Relaxed structures from a DFT study of cyclo[C(CH)CHCHCHCH] adsorbed on Ir(211)

They can include metastable forms and reference structures, such as a clean host or a free molecule. Learned potentials proposed many of the starting structures, and made any amorphous part.

A slab (C6H5Ir72), relaxed in rev-vdW-DF2 with the first 36 atoms held:
83
Lattice="10.5678 0 0 -2.1136 10.3543 0 0 0 25" pbc="T T F"
Ir 9.511 0.863 6
Ir 7.397 2.589 6
Ir 5.284 4.314 6
Ir 3.17 6.04 6
Ir 1.057 7.766 6
Ir -1.057 9.492 6
Ir 3.523 0 6.788
Ir 1.409 1.726 6.788
Ir -0.705 3.451 6.788
Ir 7.75 5.177 6.788
Ir 5.636 6.903 6.788
Ir 3.523 8.629 6.788
Ir 5.988 0.863 7.575
Ir 3.875 2.589 7.575
Ir 1.761 4.314 7.575
Ir -0.352 6.04 7.575
Ir 8.102 7.766 7.575
Ir 5.988 9.492 7.575
Ir 0 0 8.363
Ir 8.454 1.726 8.363
Ir 6.341 3.451 8.363
Ir 4.227 5.177 8.363
Ir 2.114 6.903 8.363
Ir 0 8.629 8.363
Ir 2.466 0.863 9.151
Ir 0.352 2.589 9.151
Ir 8.806 4.314 9.151
Ir 6.693 6.04 9.151
Ir 4.579 7.766 9.151
Ir 2.466 9.492 9.151
Ir 7.045 0 9.938
Ir 4.932 1.726 9.938
Ir 2.818 3.451 9.938
Ir 0.705 5.177 9.938
Ir -1.409 6.903 9.938
Ir 7.045 8.629 9.938
Ir 9.495 0.846 10.711
Ir 7.393 2.582 10.706
Ir 5.274 4.293 10.709
Ir 3.153 6.019 10.727
Ir 1.047 7.744 10.721
Ir -1.075 9.48 10.705
Ir 5.622 6.88 11.447
Ir 1.391 1.708 11.463
Ir 9.846 3.43 11.46
Ir 7.738 5.156 11.458
Ir 3.496 8.61 11.467
Ir 1.399 10.322 11.473
Ir 5.993 0.865 12.247
Ir 3.878 2.6 12.251
Ir 1.75 4.348 12.291
Ir -0.347 6.032 12.278
Ir 8.121 7.755 12.262
Ir 5.994 9.497 12.254
Ir -0.035 8.648 13.05
Ir -0.003 0.013 13.142
Ir 8.451 1.725 13.136
Ir 6.331 3.444 13.147
Ir 4.243 5.177 13.133
Ir 2.137 6.899 13.236
Ir 2.456 0.843 13.782
Ir 0.346 2.574 13.778
Ir 8.767 4.276 13.767
Ir 6.688 6.025 13.777
Ir 4.642 7.749 13.76
Ir 2.426 9.49 13.923
Ir 4.866 1.659 14.501
Ir 2.783 3.352 14.496
Ir 9.127 6.893 14.549
Ir 7 8.59 14.494
Ir 4.902 10.292 14.498
Ir 0.66 5.059 14.626
C 2.26 7.877 15.178
H 3.21 7.633 15.703
C 1.162 7.22 15.855
C -0.221 7.678 16.101
H -0.427 8.732 16.296
C 1.31 5.894 16.46
C -0.963 6.548 16.636
C -0.018 5.41 16.743
H 2.256 5.482 16.812
H -0.234 4.507 17.31
H 8.731 6.632 17.282

A slab (C6H5Ir72), relaxed in rev-vdW-DF2 with the first 36 atoms held:
83
Lattice="10.5678 0 0 -2.1136 10.3543 0 0 0 25" pbc="T T F"
Ir 9.511 0.863 6
Ir 7.397 2.589 6
Ir 5.284 4.314 6
Ir 3.17 6.04 6
Ir 1.057 7.766 6
Ir -1.057 9.492 6
Ir 3.523 0 6.788
Ir 1.409 1.726 6.788
Ir -0.705 3.451 6.788
Ir 7.75 5.177 6.788
Ir 5.636 6.903 6.788
Ir 3.523 8.629 6.788
Ir 5.988 0.863 7.575
Ir 3.875 2.589 7.575
Ir 1.761 4.314 7.575
Ir -0.352 6.04 7.575
Ir 8.102 7.766 7.575
Ir 5.988 9.492 7.575
Ir 0 0 8.363
Ir 8.454 1.726 8.363
Ir 6.341 3.451 8.363
Ir 4.227 5.177 8.363
Ir 2.114 6.903 8.363
Ir 0 8.629 8.363
Ir 2.466 0.863 9.151
Ir 0.352 2.589 9.151
Ir 8.806 4.314 9.151
Ir 6.693 6.04 9.151
Ir 4.579 7.766 9.151
Ir 2.466 9.492 9.151
Ir 7.045 0 9.938
Ir 4.932 1.726 9.938
Ir 2.818 3.451 9.938
Ir 0.705 5.177 9.938
Ir -1.409 6.903 9.938
Ir 7.045 8.629 9.938
Ir 9.497 0.851 10.717
Ir 7.386 2.57 10.712
Ir 5.271 4.3 10.717
Ir 3.153 6.03 10.722
Ir 1.042 7.75 10.714
Ir -1.071 9.477 10.717
Ir 1.387 1.707 11.5
Ir 9.863 3.413 11.498
Ir 7.727 5.149 11.456
Ir 5.612 6.884 11.455
Ir 3.496 8.614 11.456
Ir 1.385 10.339 11.471
Ir 5.987 0.878 12.25
Ir 3.868 2.586 12.269
Ir 1.778 4.311 12.274
Ir -0.339 6.04 12.252
Ir 8.098 7.776 12.254
Ir 5.978 9.507 12.263
Ir 8.429 1.731 13.129
Ir 6.327 3.451 13.136
Ir 4.231 5.177 13.124
Ir 0.002 8.634 13.138
Ir 8.434 10.331 13.079
Ir 2.121 6.912 13.152
Ir 2.453 0.838 13.821
Ir 8.764 4.322 13.77
Ir 6.683 6.038 13.778
Ir 4.565 7.757 13.778
Ir 2.456 9.485 13.774
Ir 0.272 2.572 13.973
Ir 0.603 5.204 14.494
Ir 9.093 6.854 14.498
Ir 6.97 8.557 14.5
Ir 4.862 10.289 14.502
Ir 4.962 1.659 14.601
Ir 2.765 3.494 14.605
H 10.242 0.624 15.933
C 1.913 0.977 15.884
C 0.476 1.36 15.857
C 4.037 2.502 16.15
C 0.322 2.737 16.21
C 2.628 2.219 16.332
H 2.186 0.028 16.363
C 1.663 3.291 16.522
H -0.601 3.164 16.601
H 4.539 3.211 16.822
H 1.816 4.16 17.164

A slab (C6H5Ir72), relaxed in rev-vdW-DF2 with the first 36 atoms held:
83
Lattice="10.5678 0 0 -2.1136 10.3543 0 0 0 25" pbc="T T F"
Ir 9.511 0.863 6
Ir 7.397 2.589 6
Ir 5.284 4.314 6
Ir 3.17 6.04 6
Ir 1.057 7.766 6
Ir -1.057 9.492 6
Ir 3.523 0 6.788
Ir 1.409 1.726 6.788
Ir -0.705 3.451 6.788
Ir 7.75 5.177 6.788
Ir 5.636 6.903 6.788
Ir 3.523 8.629 6.788
Ir 5.988 0.863 7.575
Ir 3.875 2.589 7.575
Ir 1.761 4.314 7.575
Ir -0.352 6.04 7.575
Ir 8.102 7.766 7.575
Ir 5.988 9.492 7.575
Ir 0 0 8.363
Ir 8.454 1.726 8.363
Ir 6.341 3.451 8.363
Ir 4.227 5.177 8.363
Ir 2.114 6.903 8.363
Ir 0 8.629 8.363
Ir 2.466 0.863 9.151
Ir 0.352 2.589 9.151
Ir 8.806 4.314 9.151
Ir 6.693 6.04 9.151
Ir 4.579 7.766 9.151
Ir 2.466 9.492 9.151
Ir 7.045 0 9.938
Ir 4.932 1.726 9.938
Ir 2.818 3.451 9.938
Ir 0.705 5.177 9.938
Ir -1.409 6.903 9.938
Ir 7.045 8.629 9.938
Ir 9.498 0.846 10.721
Ir 7.385 2.574 10.717
Ir 5.27 4.3 10.722
Ir 3.158 6.026 10.72
Ir 1.047 7.744 10.724
Ir -1.067 9.475 10.721
Ir 1.395 1.707 11.447
Ir 1.398 10.332 11.446
Ir 9.841 3.431 11.455
Ir 7.725 5.162 11.471
Ir 5.613 6.878 11.506
Ir 3.514 8.602 11.473
Ir 6.009 0.862 12.264
Ir 3.882 2.594 12.252
Ir 1.758 4.322 12.256
Ir -0.358 6.068 12.285
Ir 8.107 7.77 12.271
Ir 6.007 9.49 12.252
Ir 6.345 3.448 13.134
Ir 4.22 5.16 13.137
Ir 0.001 8.637 13.141
Ir -2.094 10.348 13.14
Ir 8.463 1.716 13.154
Ir 2.11 6.909 13.15
Ir 2.458 0.855 13.77
Ir 0.351 2.561 13.774
Ir 8.828 4.265 13.755
Ir 6.683 5.994 13.837
Ir 2.434 9.492 13.768
Ir 4.504 7.723 13.884
Ir 4.868 1.667 14.499
Ir 2.763 3.377 14.502
Ir 0.683 5.078 14.501
Ir 7.013 8.635 14.55
Ir 4.839 10.352 14.508
Ir 9.141 6.798 14.579
C 5.194 8.199 15.745
C 6.717 6.082 15.993
C 6.377 7.517 16.255
H 6.023 5.317 16.365
C 8.163 5.985 16.363
H 4.691 8.933 16.413
H 8.607 5.047 16.697
C 8.673 7.28 16.722
C 7.567 8.241 16.68
H 7.58 9.202 17.196
H -0.977 7.455 17.283

A slab (C6H5Ir72), relaxed in rev-vdW-DF2 with the first 36 atoms held:
83
Lattice="10.5678 0 0 -2.1136 10.3543 0 0 0 25" pbc="T T F"
Ir 9.511 0.863 6
Ir 7.397 2.589 6
Ir 5.284 4.314 6
Ir 3.17 6.04 6
Ir 1.057 7.766 6
Ir -1.057 9.492 6
Ir 3.523 0 6.788
Ir 1.409 1.726 6.788
Ir -0.705 3.451 6.788
Ir 7.75 5.177 6.788
Ir 5.636 6.903 6.788
Ir 3.523 8.629 6.788
Ir 5.988 0.863 7.575
Ir 3.875 2.589 7.575
Ir 1.761 4.314 7.575
Ir -0.352 6.04 7.575
Ir 8.102 7.766 7.575
Ir 5.988 9.492 7.575
Ir 0 0 8.363
Ir 8.454 1.726 8.363
Ir 6.341 3.451 8.363
Ir 4.227 5.177 8.363
Ir 2.114 6.903 8.363
Ir 0 8.629 8.363
Ir 2.466 0.863 9.151
Ir 0.352 2.589 9.151
Ir 8.806 4.314 9.151
Ir 6.693 6.04 9.151
Ir 4.579 7.766 9.151
Ir 2.466 9.492 9.151
Ir 7.045 0 9.938
Ir 4.932 1.726 9.938
Ir 2.818 3.451 9.938
Ir 0.705 5.177 9.938
Ir -1.409 6.903 9.938
Ir 7.045 8.629 9.938
Ir 9.495 0.844 10.726
Ir 7.385 2.571 10.72
Ir 5.27 4.299 10.723
Ir 3.159 6.023 10.726
Ir 1.047 7.75 10.719
Ir -1.068 9.478 10.717
Ir 1.4 10.343 11.444
Ir 1.389 1.712 11.45
Ir 9.843 3.433 11.47
Ir 7.723 5.159 11.49
Ir 5.626 6.876 11.48
Ir 3.514 8.601 11.459
Ir 6.004 0.856 12.258
Ir 3.87 2.602 12.256
Ir 1.755 4.336 12.277
Ir -0.337 6.04 12.252
Ir 8.097 7.779 12.251
Ir 6.025 9.476 12.302
Ir 8.457 1.706 13.141
Ir 6.338 3.438 13.138
Ir 4.223 5.175 13.143
Ir 0.027 8.666 13.109
Ir -2.103 10.349 13.145
Ir 2.098 6.891 13.157
Ir 2.467 0.854 13.775
Ir 0.364 2.547 13.768
Ir 8.771 4.239 13.836
Ir 4.536 7.766 13.771
Ir 2.451 9.486 13.779
Ir 6.677 5.991 13.86
Ir -1.398 6.932 14.434
Ir 4.875 1.659 14.499
Ir 2.759 3.386 14.512
Ir 4.849 10.302 14.513
Ir 0.579 5.062 14.609
Ir 6.96 8.55 14.604
C 9.385 4.711 15.787
C 7.031 5.935 16.012
C 8.541 5.884 16.175
H 6.442 5.089 16.39
C 6.642 7.322 16.414
H 9.464 3.847 16.465
C 8.996 7.205 16.578
C 7.822 8.083 16.697
H 5.661 7.541 16.835
H -0.602 7.435 17.021
H 7.842 9.021 17.252

A slab (C6H5Ir72), relaxed in rev-vdW-DF2 with the first 36 atoms held:
83
Lattice="10.5678 0 0 -2.1136 10.3543 0 0 0 25" pbc="T T F"
Ir 9.511 0.863 6
Ir 7.397 2.589 6
Ir 5.284 4.314 6
Ir 3.17 6.04 6
Ir 1.057 7.766 6
Ir -1.057 9.492 6
Ir 3.523 0 6.788
Ir 1.409 1.726 6.788
Ir -0.705 3.451 6.788
Ir 7.75 5.177 6.788
Ir 5.636 6.903 6.788
Ir 3.523 8.629 6.788
Ir 5.988 0.863 7.575
Ir 3.875 2.589 7.575
Ir 1.761 4.314 7.575
Ir -0.352 6.04 7.575
Ir 8.102 7.766 7.575
Ir 5.988 9.492 7.575
Ir 0 0 8.363
Ir 8.454 1.726 8.363
Ir 6.341 3.451 8.363
Ir 4.227 5.177 8.363
Ir 2.114 6.903 8.363
Ir 0 8.629 8.363
Ir 2.466 0.863 9.151
Ir 0.352 2.589 9.151
Ir 8.806 4.314 9.151
Ir 6.693 6.04 9.151
Ir 4.579 7.766 9.151
Ir 2.466 9.492 9.151
Ir 7.045 0 9.938
Ir 4.932 1.726 9.938
Ir 2.818 3.451 9.938
Ir 0.705 5.177 9.938
Ir -1.409 6.903 9.938
Ir 7.045 8.629 9.938
Ir 9.499 0.844 10.714
Ir 7.383 2.572 10.712
Ir 5.27 4.295 10.72
Ir 3.154 6.022 10.72
Ir 1.047 7.746 10.729
Ir -1.062 9.479 10.716
Ir 1.398 1.709 11.451
Ir 9.841 3.425 11.457
Ir 7.734 5.159 11.464
Ir 5.616 6.877 11.485
Ir 3.523 8.594 11.483
Ir 1.402 10.325 11.463
Ir 6.004 0.864 12.257
Ir 3.891 2.583 12.262
Ir 1.754 4.323 12.259
Ir -0.368 6.07 12.288
Ir 8.104 7.777 12.274
Ir 5.986 9.485 12.27
Ir 0.03 0.027 13.106
Ir 8.45 1.714 13.129
Ir 6.349 3.431 13.127
Ir 4.209 5.158 13.123
Ir 2.118 6.906 13.147
Ir 0 8.626 13.14
Ir 2.464 0.859 13.781
Ir 0.359 2.575 13.78
Ir 8.819 4.268 13.764
Ir 6.659 5.983 13.784
Ir 2.467 9.481 13.782
Ir 4.583 7.711 13.894
Ir 4.881 1.653 14.505
Ir 2.764 3.388 14.499
Ir 0.648 5.101 14.513
Ir 7.105 8.721 14.535
Ir 9.06 6.764 14.608
Ir 4.84 10.342 14.608
C 6.318 5.989 15.876
C 5.361 7.154 15.945
H 5.959 5.007 16.201
C 5.931 9.718 16.151
C 7.687 6.437 16.335
H 4.377 6.998 16.414
C 6.193 8.31 16.39
C 7.563 7.866 16.615
H 8.603 0.091 16.758
H 8.268 5.779 16.99
H 8.308 8.457 17.146
